Relaxed surfaces of AgAl2LiTe4 (I-4)

Miller indices refer to the conventional cell with roughly a = 6.2 Å, c = 11.7 Å. A slab's termination, or an adsorbate's site, needn't be the most stable one. Unless it was free, the lattice is the bulk crystal's, which may come from another functional.

A (101) slab (3 Ag, 6 Al, 3 Li and 12 Te atoms), relaxed in r2SCAN+rVV10 with the first 11 atoms held:
24
Lattice="6.338 0 0 -3.169 6.7411 0 0 0 30.3924" pbc="T T F"
Al 0 1.136 11.395
Te 1.56 5.898 12.004
Ag 3.169 3.762 12.794
Te 1.468 1.669 13.502
Li 0 6.387 14.192
Te -1.56 4.298 15.007
Al 0 2.272 15.591
Te 4.87 0.202 16.256
Al 3.169 4.898 16.989
Te 1.56 2.918 17.598
Ag 3.169 0.782 18.388
Te 0.993 4.564 7.584
Ag 2.961 6.12 8.251
Li 2.923 2.968 8.674
Te 1.744 0.608 9.489
Al 0.1 5.189 9.916
Te -1.472 3.186 10.648
Te -1.705 5.42 19.079
Li 0.115 3.56 19.863
Te 4.938 1.347 20.498
Al 3.204 5.948 21.221
Al 2.802 1.73 21.849
Te 1.669 4.012 22.095
Te -1.488 6.589 23.112

A (101) slab (3 Ag, 6 Al, 3 Li and 12 Te atoms), relaxed in r2SCAN+rVV10 with the first 11 atoms held:
24
Lattice="6.338 0 0 -3.169 6.7411 0 0 0 30.3673" pbc="T T F"
Li 0 6.387 11.979
Te -1.56 4.298 12.794
Al 0 2.272 13.378
Te 4.87 0.202 14.043
Al 3.169 4.898 14.776
Te 1.56 2.918 15.385
Ag 3.169 0.782 16.175
Te -1.701 5.431 16.883
Li 0 3.408 17.573
Te 4.778 1.319 18.388
Al 3.169 6.033 18.972
Te 1.558 0.489 7.194
Te 4.761 3.061 8.212
Al -0.455 5.356 8.434
Al -0.028 1.151 9.132
Te 1.625 5.809 9.868
Ag 3.3 3.624 10.513
Te 1.433 1.662 11.267
Te 1.745 3.912 19.618
Al 3.276 1.912 20.458
Te -1.528 6.616 20.937
Ag -0.401 4.051 21.288
Li 0.146 1.263 22.628
Te 4.226 2.548 22.758

A (110) slab (3 Ag, 6 Al, 3 Li and 12 Te atoms), relaxed in r2SCAN+rVV10 with the first 8 atoms held:
24
Lattice="7.4488 0 0 -2.056 7.1594 0 0 0 25.7687" pbc="T T F"
Ag 0 0 11.747
Te 0.199 2.78 11.682
Al 2.696 3.58 11.747
Te 2.775 6.201 11.812
Te 3.867 2.617 13.888
Al 3.724 0 13.988
Li -1.028 3.58 13.988
Te -0.807 6.301 14.087
Te 2.854 6.465 6.817
Te 0.02 2.698 7.277
Al 6.998 0.2 7.828
Ag 2.429 4.023 7.88
Li 1.816 7.058 9.303
Te -0.818 6.226 9.416
Al -1.022 3.598 9.495
Te 3.978 2.657 9.66
Te 2.935 6.317 16.111
Al 0.006 0.072 16.223
Te 0.233 2.698 16.286
Ag 3.094 3.482 16.474
Al 5.823 3.725 17.793
Li 3.51 0.125 18.169
Te -1.126 6.197 18.429
Te 3.894 2.682 18.975

A (102) slab (5 Ag, 10 Al, 5 Li and 20 Te atoms), relaxed in r2SCAN+rVV10 with the first 8 atoms held:
40
Lattice="6.338 0 0 0 17.3861 0 0 0 23.2352" pbc="T T F"
Te 1.56 4.038 11.538
Ag 3.169 1.762 11.598
Al 3.169 6.108 11.598
Te 1.701 8.281 11.562
Al 3.169 10.455 11.598
Li 3.169 14.801 11.598
Te 1.468 16.939 11.595
Te 1.609 12.561 11.697
Te 1.432 8.705 6.879
Te 1.739 12.872 6.869
Te 1.181 4.172 7.041
Te 1.465 17.052 7.3
Li 2.819 2.131 7.56
Ag 2.567 6.396 7.849
Al 2.66 10.624 7.831
Al 2.769 14.959 7.94
Li 0.082 8.337 9.246
Al 0.072 4.088 9.304
Ag 0.28 12.68 9.26
Te 4.841 1.91 9.386
Te 4.672 10.595 9.432
Te 4.841 14.918 9.428
Al 6.292 17.159 9.446
Te 4.762 6.159 9.524
Te 4.747 10.385 13.709
Te 4.873 14.642 13.684
Te 4.915 1.641 13.769
Li 0.018 3.967 13.82
Te 4.641 6.084 13.771
Al 6.323 16.772 13.769
Al 0.045 12.45 13.887
Ag 0.312 8.254 13.978
Al 2.738 1.643 15.074
Ag 2.682 14.451 15.284
Al 2.637 6.043 15.373
Li 2.723 10.209 15.624
Te 1.509 16.936 15.887
Te 1.658 3.737 16.081
Te 1.191 12.384 16.138
Te 1.441 7.911 16.47
